Relaxed structures from a DFT study of atomic Cl adsorbed on Si-terminated tetragonal MoSi2(112) precovered with 3.2 CH per nm²

They can include metastable forms and reference structures, such as a clean host or a free molecule. Learned potentials proposed many of the starting structures, and made any amorphous part.

A slab (C4ClH4Mo24Si60), relaxed in rev-vdW-DF2 with the first 48 atoms held:
93
Lattice="12.8556 0 0 -3.222 9.6417 0 0 0 25" pbc="T T F"
Si 3.178 3.18 6
Si 9.606 3.18 6
Si -0.039 6.394 6
Si 6.389 6.394 6
Si 3.172 9.608 6
Si 9.6 9.608 6
Si 5.609 2.397 6.673
Si 12.036 2.397 6.673
Si 2.392 5.611 6.673
Si 8.82 5.611 6.673
Si -0.825 8.825 6.673
Si 5.603 8.825 6.673
Mo 1.581 1.583 7.321
Mo 8.009 1.583 7.321
Mo 4.793 4.797 7.321
Mo 11.22 4.797 7.321
Mo 1.576 8.011 7.321
Mo 8.004 8.011 7.321
Si 3.982 0.769 7.968
Si 10.41 0.769 7.968
Si 0.765 3.983 7.968
Si 7.193 3.983 7.968
Si 3.977 7.197 7.968
Si 10.404 7.197 7.968
Si 3.196 3.199 8.641
Si 9.624 3.199 8.641
Si -0.02 6.413 8.641
Si 6.407 6.413 8.641
Si 3.191 9.627 8.641
Si 9.619 9.627 8.641
Mo 5.597 2.385 9.289
Mo 12.024 2.385 9.289
Mo 2.38 5.599 9.289
Mo 8.808 5.599 9.289
Mo -0.836 8.813 9.289
Mo 5.591 8.813 9.289
Si 1.57 1.571 9.937
Si 7.997 1.571 9.937
Si 4.781 4.785 9.937
Si 11.209 4.785 9.937
Si 1.564 7.999 9.937
Si 7.992 7.999 9.937
Si 4 0.787 10.609
Si 10.428 0.787 10.609
Si 0.784 4.001 10.609
Si 7.212 4.001 10.609
Si 3.995 7.215 10.609
Si 10.423 7.215 10.609
Mo 3.197 3.185 11.323
Mo 9.621 3.201 11.275
Mo -0.02 6.41 11.301
Mo 6.414 6.415 11.321
Mo 3.184 9.617 11.263
Mo 9.616 9.629 11.32
Si 5.606 8.833 11.846
Si 5.603 2.38 11.922
Si 12.041 2.397 11.855
Si 2.382 5.607 11.924
Si 8.814 5.608 11.919
Si -0.83 8.826 11.889
Si 8.01 1.615 12.594
Si 4.808 4.791 12.631
Si 11.22 4.817 12.604
Si 1.603 8.035 12.585
Si 7.999 8.031 12.642
Si 1.59 1.629 12.671
Mo 4.04 0.737 13.184
Mo 10.395 0.827 13.168
Mo 0.765 3.998 13.179
Mo 7.225 3.987 13.182
Mo 10.425 7.23 13.183
Mo 3.998 7.269 13.152
Si 12.608 0.093 13.869
Si 9.57 3.192 13.886
Si 6.227 6.449 13.884
Si -0.178 6.475 13.858
Si 3.16 9.618 13.876
Si 3.088 3.303 13.955
Si 5.481 9.039 14.314
Si 9.024 5.549 14.444
Si -0.732 8.886 14.4
Si 5.831 2.294 14.474
Si 11.874 2.678 14.492
Si 2.603 5.607 14.462
C 4.07 2.158 14.983
C 0.851 5.494 14.978
C 7.274 5.467 14.996
C -2.445 8.766 14.993
H 3.714 1.846 15.968
H 0.501 5.245 15.985
H 6.924 5.204 15.998
H -2.769 8.539 16.012
Cl 11.931 2.553 16.608

A slab (C4ClH4Mo24Si60), relaxed in rev-vdW-DF2 with the first 48 atoms held:
93
Lattice="12.8556 0 0 -3.222 9.6417 0 0 0 25" pbc="T T F"
Si 3.178 3.18 6
Si 9.606 3.18 6
Si -0.039 6.394 6
Si 6.389 6.394 6
Si 3.172 9.608 6
Si 9.6 9.608 6
Si 5.609 2.397 6.673
Si 12.036 2.397 6.673
Si 2.392 5.611 6.673
Si 8.82 5.611 6.673
Si -0.825 8.825 6.673
Si 5.603 8.825 6.673
Mo 1.581 1.583 7.321
Mo 8.009 1.583 7.321
Mo 4.793 4.797 7.321
Mo 11.22 4.797 7.321
Mo 1.576 8.011 7.321
Mo 8.004 8.011 7.321
Si 3.982 0.769 7.968
Si 10.41 0.769 7.968
Si 0.765 3.983 7.968
Si 7.193 3.983 7.968
Si 3.977 7.197 7.968
Si 10.404 7.197 7.968
Si 3.196 3.199 8.641
Si 9.624 3.199 8.641
Si -0.02 6.413 8.641
Si 6.407 6.413 8.641
Si 3.191 9.627 8.641
Si 9.619 9.627 8.641
Mo 5.597 2.385 9.289
Mo 12.024 2.385 9.289
Mo 2.38 5.599 9.289
Mo 8.808 5.599 9.289
Mo -0.836 8.813 9.289
Mo 5.591 8.813 9.289
Si 1.57 1.571 9.937
Si 7.997 1.571 9.937
Si 4.781 4.785 9.937
Si 11.209 4.785 9.937
Si 1.564 7.999 9.937
Si 7.992 7.999 9.937
Si 4 0.787 10.609
Si 10.428 0.787 10.609
Si 0.784 4.001 10.609
Si 7.212 4.001 10.609
Si 3.995 7.215 10.609
Si 10.423 7.215 10.609
Mo 3.189 3.19 11.277
Mo 9.626 3.193 11.276
Mo -0.007 6.41 11.303
Mo 6.407 6.411 11.314
Mo 3.181 9.625 11.316
Mo 9.607 9.631 11.314
Si 5.612 2.394 11.847
Si -0.825 8.833 11.838
Si 12.037 2.394 11.914
Si 2.405 5.6 11.917
Si 8.802 5.595 11.924
Si 5.587 8.84 11.924
Si 1.571 1.63 12.637
Si 8.037 1.621 12.642
Si 4.823 4.82 12.627
Si 11.242 4.812 12.564
Si 8.005 8.004 12.633
Si 1.577 8.006 12.662
Mo 3.963 0.819 13.168
Mo 10.43 0.827 13.162
Mo 0.799 4.01 13.179
Mo 7.22 3.958 13.174
Mo 3.998 7.216 13.182
Mo 10.436 7.209 13.162
Si 6.215 0.104 13.861
Si 3.156 3.199 13.867
Si 9.606 3.174 13.906
Si -0.147 6.449 13.883
Si 9.627 9.45 13.883
Si 6.301 6.537 13.964
Si -0.768 8.859 14.3
Si 11.944 2.608 14.421
Si 5.46 2.655 14.488
Si 2.618 5.537 14.463
Si 9.034 5.494 14.461
Si 5.773 8.843 14.451
C 11.883 0.865 14.99
C 0.868 5.435 15.003
C 7.276 5.374 14.977
C 4.016 8.75 14.968
H 11.626 0.531 16
H 6.931 5.044 15.962
H 0.503 5.176 16
H 3.671 8.513 15.979
Cl 5.49 2.542 16.605

A slab (C4ClH4Mo24Si60), relaxed in rev-vdW-DF2 with the first 48 atoms held:
93
Lattice="12.8556 0 0 -3.222 9.6417 0 0 0 25" pbc="T T F"
Si 3.178 3.18 6
Si 9.606 3.18 6
Si -0.039 6.394 6
Si 6.389 6.394 6
Si 3.172 9.608 6
Si 9.6 9.608 6
Si 5.609 2.397 6.673
Si 12.036 2.397 6.673
Si 2.392 5.611 6.673
Si 8.82 5.611 6.673
Si -0.825 8.825 6.673
Si 5.603 8.825 6.673
Mo 1.581 1.583 7.321
Mo 8.009 1.583 7.321
Mo 4.793 4.797 7.321
Mo 11.22 4.797 7.321
Mo 1.576 8.011 7.321
Mo 8.004 8.011 7.321
Si 3.982 0.769 7.968
Si 10.41 0.769 7.968
Si 0.765 3.983 7.968
Si 7.193 3.983 7.968
Si 3.977 7.197 7.968
Si 10.404 7.197 7.968
Si 3.196 3.199 8.641
Si 9.624 3.199 8.641
Si -0.02 6.413 8.641
Si 6.407 6.413 8.641
Si 3.191 9.627 8.641
Si 9.619 9.627 8.641
Mo 5.597 2.385 9.289
Mo 12.024 2.385 9.289
Mo 2.38 5.599 9.289
Mo 8.808 5.599 9.289
Mo -0.836 8.813 9.289
Mo 5.591 8.813 9.289
Si 1.57 1.571 9.937
Si 7.997 1.571 9.937
Si 4.781 4.785 9.937
Si 11.209 4.785 9.937
Si 1.564 7.999 9.937
Si 7.992 7.999 9.937
Si 4 0.787 10.609
Si 10.428 0.787 10.609
Si 0.784 4.001 10.609
Si 7.212 4.001 10.609
Si 3.995 7.215 10.609
Si 10.423 7.215 10.609
Mo 3.198 3.196 11.326
Mo 9.618 3.187 11.266
Mo -0.023 6.417 11.261
Mo 6.411 6.399 11.321
Mo 3.187 9.626 11.306
Mo 9.618 9.633 11.321
Si -0.827 8.832 11.843
Si 5.604 2.391 11.892
Si 12.031 2.396 11.91
Si 2.404 5.613 11.853
Si 8.808 5.595 11.919
Si 5.591 8.826 11.93
Si 11.234 4.814 12.544
Si 1.571 1.609 12.638
Si 8.062 1.596 12.595
Si 8.023 8.002 12.63
Si 4.809 4.837 12.671
Si 1.565 8.011 12.659
Mo 0.755 4.053 13.137
Mo 3.979 0.808 13.216
Mo 10.437 0.826 13.165
Mo 7.261 3.942 13.182
Mo -2.399 7.189 13.168
Mo 3.982 7.207 13.178
Si 6.267 0.073 13.864
Si 9.649 3.179 13.886
Si 2.941 3.305 13.887
Si -0.066 6.347 13.863
Si 9.656 9.422 13.889
Si 6.313 6.519 13.953
Si -0.632 8.673 14.315
Si 5.731 2.469 14.425
Si -0.854 2.617 14.43
Si 9.069 5.484 14.462
Si 2.252 5.866 14.485
Si 5.801 8.812 14.466
C 11.924 0.865 14.978
C 4.012 2.368 14.993
C 7.302 5.372 14.969
C 4.046 8.691 14.974
H 11.661 0.541 15.99
H 3.689 2.086 15.999
H 6.956 5.067 15.96
H 3.69 8.428 15.975
Cl 2.245 5.803 16.605

A slab (C4ClH4Mo24Si60), relaxed in rev-vdW-DF2 with the first 48 atoms held:
93
Lattice="12.8556 0 0 -3.222 9.6417 0 0 0 25" pbc="T T F"
Si 3.178 3.18 6
Si 9.606 3.18 6
Si -0.039 6.394 6
Si 6.389 6.394 6
Si 3.172 9.608 6
Si 9.6 9.608 6
Si 5.609 2.397 6.673
Si 12.036 2.397 6.673
Si 2.392 5.611 6.673
Si 8.82 5.611 6.673
Si -0.825 8.825 6.673
Si 5.603 8.825 6.673
Mo 1.581 1.583 7.321
Mo 8.009 1.583 7.321
Mo 4.793 4.797 7.321
Mo 11.22 4.797 7.321
Mo 1.576 8.011 7.321
Mo 8.004 8.011 7.321
Si 3.982 0.769 7.968
Si 10.41 0.769 7.968
Si 0.765 3.983 7.968
Si 7.193 3.983 7.968
Si 3.977 7.197 7.968
Si 10.404 7.197 7.968
Si 3.196 3.199 8.641
Si 9.624 3.199 8.641
Si -0.02 6.413 8.641
Si 6.407 6.413 8.641
Si 3.191 9.627 8.641
Si 9.619 9.627 8.641
Mo 5.597 2.385 9.289
Mo 12.024 2.385 9.289
Mo 2.38 5.599 9.289
Mo 8.808 5.599 9.289
Mo -0.836 8.813 9.289
Mo 5.591 8.813 9.289
Si 1.57 1.571 9.937
Si 7.997 1.571 9.937
Si 4.781 4.785 9.937
Si 11.209 4.785 9.937
Si 1.564 7.999 9.937
Si 7.992 7.999 9.937
Si 4 0.787 10.609
Si 10.428 0.787 10.609
Si 0.784 4.001 10.609
Si 7.212 4.001 10.609
Si 3.995 7.215 10.609
Si 10.423 7.215 10.609
Mo 3.2 3.199 11.325
Mo 9.614 3.193 11.261
Mo -0.026 6.419 11.276
Mo 6.402 6.4 11.324
Mo 3.195 9.619 11.304
Mo 9.625 9.628 11.322
Si 12.033 2.407 11.845
Si 2.406 5.605 11.839
Si 5.603 2.398 11.889
Si 8.814 5.594 11.919
Si -0.835 8.819 11.922
Si 5.599 8.821 11.921
Si 1.565 1.599 12.64
Si 8.045 1.612 12.581
Si 11.221 4.819 12.601
Si 1.572 8.04 12.596
Si 8.02 8.007 12.63
Si 4.815 4.833 12.67
Mo 10.434 0.838 13.139
Mo 4.003 0.802 13.184
Mo 0.741 4.037 13.15
Mo 7.252 3.951 13.189
Mo 3.991 7.214 13.21
Mo 10.431 7.199 13.184
Si 6.259 0.055 13.849
Si 12.645 0.029 13.894
Si 9.619 3.183 13.863
Si 2.938 3.265 13.88
Si -0.119 6.399 13.917
Si 6.328 6.549 13.953
Si 2.194 5.837 14.284
Si 5.694 2.469 14.401
Si 11.919 2.642 14.467
Si 9.049 5.5 14.475
Si -0.623 8.766 14.455
Si 5.846 8.87 14.483
C 3.986 2.331 15.007
C 7.287 5.381 14.981
C -2.376 8.683 14.993
C 4.091 8.76 14.98
H 3.67 2.08 16.023
H 6.929 5.076 15.968
H -2.725 8.429 15.998
H 3.732 8.508 15.983
Cl 11.998 2.515 16.581

A slab (C4H4Mo24Si60), relaxed in rev-vdW-DF2 with the first 48 atoms held:
92
Lattice="12.8556 0 0 -3.222 9.6417 0 0 0 25" pbc="T T F"
Si 3.178 3.18 6
Si 9.606 3.18 6
Si -0.039 6.394 6
Si 6.389 6.394 6
Si 3.172 9.608 6
Si 9.6 9.608 6
Si 5.609 2.397 6.673
Si 12.036 2.397 6.673
Si 2.392 5.611 6.673
Si 8.82 5.611 6.673
Si -0.825 8.825 6.673
Si 5.603 8.825 6.673
Mo 1.581 1.583 7.321
Mo 8.009 1.583 7.321
Mo 4.793 4.797 7.321
Mo 11.22 4.797 7.321
Mo 1.576 8.011 7.321
Mo 8.004 8.011 7.321
Si 3.982 0.769 7.968
Si 10.41 0.769 7.968
Si 0.765 3.983 7.968
Si 7.193 3.983 7.968
Si 3.977 7.197 7.968
Si 10.404 7.197 7.968
Si 3.196 3.199 8.641
Si 9.624 3.199 8.641
Si -0.02 6.413 8.641
Si 6.407 6.413 8.641
Si 3.191 9.627 8.641
Si 9.619 9.627 8.641
Mo 5.597 2.385 9.289
Mo 12.024 2.385 9.289
Mo 2.38 5.599 9.289
Mo 8.808 5.599 9.289
Mo -0.836 8.813 9.289
Mo 5.591 8.813 9.289
Si 1.57 1.571 9.937
Si 7.997 1.571 9.937
Si 4.781 4.785 9.937
Si 11.209 4.785 9.937
Si 1.564 7.999 9.937
Si 7.992 7.999 9.937
Si 4 0.787 10.609
Si 10.428 0.787 10.609
Si 0.784 4.001 10.609
Si 7.212 4.001 10.609
Si 3.995 7.215 10.609
Si 10.423 7.215 10.609
Mo 3.199 3.195 11.326
Mo 9.619 3.189 11.264
Mo -0.022 6.415 11.266
Mo 6.404 6.402 11.327
Mo 3.189 9.62 11.307
Mo 9.619 9.634 11.322
Si 2.412 5.607 11.845
Si -0.828 8.828 11.849
Si 5.605 2.391 11.892
Si 12.03 2.397 11.907
Si 8.804 5.594 11.92
Si 5.592 8.826 11.934
Si 11.231 4.813 12.544
Si 1.569 1.602 12.64
Si 8.067 1.598 12.581
Si 1.566 8.023 12.647
Si 8.021 8.003 12.638
Si 4.829 4.829 12.674
Mo 0.756 4.049 13.149
Mo 3.982 0.809 13.212
Mo 10.434 0.835 13.153
Mo 7.263 3.933 13.18
Mo 3.994 7.208 13.203
Mo 10.449 7.187 13.166
Si 6.275 0.083 13.857
Si 9.652 3.18 13.887
Si 2.951 3.285 13.879
Si -0.1 6.357 13.889
Si 9.657 9.424 13.892
Si 6.335 6.557 13.976
Si 2.221 5.834 14.318
Si -0.648 8.693 14.331
Si 5.737 2.46 14.432
Si 11.975 2.61 14.429
Si 9.057 5.48 14.467
Si 5.847 8.828 14.498
C 11.905 0.855 14.976
C 4.013 2.357 14.997
C 7.288 5.363 14.966
C 4.077 8.738 14.971
H 11.646 0.53 15.99
H 3.69 2.057 15.997
H 6.947 5.042 15.954
H 3.711 8.459 15.964
